Relaxed crystal structures

Lu2RhSn6 (Cmmm), relaxed in r2SCAN:
{"group": "Cmmm", "cell": {"a": 4.295, "b": 22.666, "c": 4.42}, "sites": [["Lu", "4i", 0, 0.1797, 0], ["Rh", "2c", 0.5, 0, 0.5], ["Sn", "4i", 0, 0.4287, 0], ["Sn", "4j", 0, 0.0736, 0.5], ["Sn", "4j", 0, 0.2948, 0.5]]}

LuRh3Be2 (P6/mmm), relaxed in r2SCAN:
{"group": "P6/mmm", "cell": {"a": 5.467, "c": 3.188}, "sites": [["Lu", "1a", 0, 0, 0], ["Be", "2c", "1/3", "2/3", 0], ["Rh", "3g", 0.5, 0, 0.5]]}

LuRh2Ge2 (I4/mmm), relaxed in r2SCAN:
{"group": "I4/mmm", "cell": {"a": 4.079, "c": 10.21}, "sites": [["Lu", "2a", 0, 0, 0], ["Rh", "4d", 0, 0.5, 0.25], ["Ge", "4e", 0, 0, 0.3796]]}

LuSc5Rh4 (P4/mmm), relaxed in r2SCAN:
{"group": "P4/mmm", "cell": {"a": 3.2, "c": 18.286}, "sites": [["Lu", "1a", 0, 0, 0], ["Sc", "2h", 0.5, 0.5, 0.1464], ["Rh", "2g", 0, 0, 0.2325], ["Sc", "2h", 0.5, 0.5, 0.3228], ["Rh", "2g", 0, 0, 0.4112], ["Sc", "1d", 0.5, 0.5, 0.5]]}

LuSc5Rh4 (P4/mmm), relaxed in PBEsol:
{"group": "P4/mmm", "cell": {"a": 3.192, "c": 17.689}, "sites": [["Lu", "1a", 0, 0, 0], ["Sc", "2h", 0.5, 0.5, 0.1407], ["Rh", "2g", 0, 0, 0.2283], ["Sc", "2h", 0.5, 0.5, 0.3197], ["Rh", "2g", 0, 0, 0.4096], ["Sc", "1d", 0.5, 0.5, 0.5]]}

LuRhCd4 (F-43m), relaxed in r2SCAN:
{"group": "F-43m", "cell": {"a": 7.803}, "sites": [["Lu", "4a", 0, 0, 0], ["Rh", "4c", 0.25, 0.25, 0.25], ["Cd", "16e", 0.6243, 0.6243, 0.6243]]}

LuRh2As2 (I4/mmm), relaxed in r2SCAN:
{"group": "I4/mmm", "cell": {"a": 4.124, "c": 10.087}, "sites": [["Lu", "2a", 0, 0, 0], ["Rh", "4d", 0, 0.5, 0.25], ["As", "4e", 0, 0, 0.3807]]}
